Relaxed structures: Pt7Sn

In Pt7Sn, every Pt atom was replaced by Rh or Au. Each began in the structure of Pt7Sn, and the atoms and the lattice relaxed within its symmetry.

Pt7Sn (Fm-3m), relaxed in WC (GPAW):
{"group": "Fm-3m", "cell": {"a": 7.948}, "sites": [["Pt", "4a", 0, 0, 0], ["Pt", "24d", 0, 0.25, 0.25], ["Sn", "4b", 0, 0, 0.5]]}

Pt7Sn (Fm-3m), relaxed in r2SCAN-L (VASP):
{"group": "Fm-3m", "cell": {"a": 8.034}, "sites": [["Pt", "4a", 0, 0, 0], ["Pt", "24d", 0, 0.25, 0.25], ["Sn", "4b", 0, 0, 0.5]]}

Pt7Sn (Fm-3m), relaxed in LAK (VASP):
{"group": "Fm-3m", "cell": {"a": 8.089}, "sites": [["Pt", "4a", 0, 0, 0], ["Pt", "24d", 0, 0.25, 0.25], ["Sn", "4b", 0, 0, 0.5]]}

Pt7Sn (Fm-3m), relaxed in HSE12s (our DFT code):
{"group": "Fm-3m", "cell": {"a": 7.928}, "sites": [["Pt", "4a", 0, 0, 0], ["Pt", "24d", 0, 0.25, 0.25], ["Sn", "4b", 0, 0, 0.5]]}

Rh7Sn (Fm-3m), relaxed in WC (GPAW):
{"group": "Fm-3m", "cell": {"a": 7.717}, "sites": [["Rh", "4a", 0, 0, 0], ["Rh", "24d", 0, 0.25, 0.25], ["Sn", "4b", 0, 0, 0.5]]}

Rh7Sn (Fm-3m), relaxed in r2SCAN-L (VASP):
{"group": "Fm-3m", "cell": {"a": 7.775}, "sites": [["Rh", "4a", 0, 0, 0], ["Rh", "24d", 0, 0.25, 0.25], ["Sn", "4b", 0, 0, 0.5]]}

Rh7Sn (Fm-3m), relaxed in LAK (VASP):
{"group": "Fm-3m", "cell": {"a": 7.863}, "sites": [["Rh", "4a", 0, 0, 0], ["Rh", "24d", 0, 0.25, 0.25], ["Sn", "4b", 0, 0, 0.5]]}

Au7Sn (Fm-3m), relaxed in PBEsol (our DFT code):
{"group": "Fm-3m", "cell": {"a": 8.268}, "sites": [["Au", "4a", 0, 0, 0], ["Au", "24d", 0, 0.25, 0.25], ["Sn", "4b", 0, 0, 0.5]]}

Au7Sn (Fm-3m), relaxed in WC (GPAW):
{"group": "Fm-3m", "cell": {"a": 8.321}, "sites": [["Au", "4a", 0, 0, 0], ["Au", "24d", 0, 0.25, 0.25], ["Sn", "4b", 0, 0, 0.5]]}

Au7Sn (Fm-3m), relaxed in r2SCAN-L (VASP):
{"group": "Fm-3m", "cell": {"a": 8.434}, "sites": [["Au", "4a", 0, 0, 0], ["Au", "24d", 0, 0.25, 0.25], ["Sn", "4b", 0, 0, 0.5]]}

Au7Sn (Fm-3m), relaxed in LAK (VASP):
{"group": "Fm-3m", "cell": {"a": 8.605}, "sites": [["Au", "4a", 0, 0, 0], ["Au", "24d", 0, 0.25, 0.25], ["Sn", "4b", 0, 0, 0.5]]}

Au7Sn (Fm-3m), relaxed in HSE06 (our DFT code):
{"group": "Fm-3m", "cell": {"a": 8.352}, "sites": [["Au", "4a", 0, 0, 0], ["Au", "24d", 0, 0.25, 0.25], ["Sn", "4b", 0, 0, 0.5]]}

Au7Sn (Fm-3m), relaxed in HSE12s (our DFT code):
{"group": "Fm-3m", "cell": {"a": 8.355}, "sites": [["Au", "4a", 0, 0, 0], ["Au", "24d", 0, 0.25, 0.25], ["Sn", "4b", 0, 0, 0.5]]}

Au7Sn (Fm-3m), held on the lattice of Pt7Sn, relaxed in r2SCAN (our DFT code):
{"group": "Fm-3m", "cell": {"a": 7.966}, "sites": [["Au", "4a", 0, 0, 0], ["Au", "24d", 0, 0.25, 0.25], ["Sn", "4b", 0, 0, 0.5]]}

Au7Sn (Fm-3m), held on the lattice of Pt7Sn, relaxed in PBEsol (our DFT code):
{"group": "Fm-3m", "cell": {"a": 7.924}, "sites": [["Au", "4a", 0, 0, 0], ["Au", "24d", 0, 0.25, 0.25], ["Sn", "4b", 0, 0, 0.5]]}

Au7Sn (Fm-3m), held on the lattice of Pt7Sn, relaxed in WC (GPAW):
{"group": "Fm-3m", "cell": {"a": 7.948}, "sites": [["Au", "4a", 0, 0, 0], ["Au", "24d", 0, 0.25, 0.25], ["Sn", "4b", 0, 0, 0.5]]}

Au7Sn (Fm-3m), held on the lattice of Pt7Sn, relaxed in r2SCAN-L (VASP):
{"group": "Fm-3m", "cell": {"a": 8.034}, "sites": [["Au", "4a", 0, 0, 0], ["Au", "24d", 0, 0.25, 0.25], ["Sn", "4b", 0, 0, 0.5]]}

Au7Sn (Fm-3m), held on the lattice of Pt7Sn, relaxed in LAK (VASP):
{"group": "Fm-3m", "cell": {"a": 8.089}, "sites": [["Au", "4a", 0, 0, 0], ["Au", "24d", 0, 0.25, 0.25], ["Sn", "4b", 0, 0, 0.5]]}

Au7Sn (Fm-3m), held on the lattice of Pt7Sn, relaxed in HSE06 (our DFT code):
{"group": "Fm-3m", "cell": {"a": 7.943}, "sites": [["Au", "4a", 0, 0, 0], ["Au", "24d", 0, 0.25, 0.25], ["Sn", "4b", 0, 0, 0.5]]}

Au7Sn (Fm-3m), held on the lattice of Pt7Sn, relaxed in HSE12s (our DFT code):
{"group": "Fm-3m", "cell": {"a": 7.928}, "sites": [["Au", "4a", 0, 0, 0], ["Au", "24d", 0, 0.25, 0.25], ["Sn", "4b", 0, 0, 0.5]]}
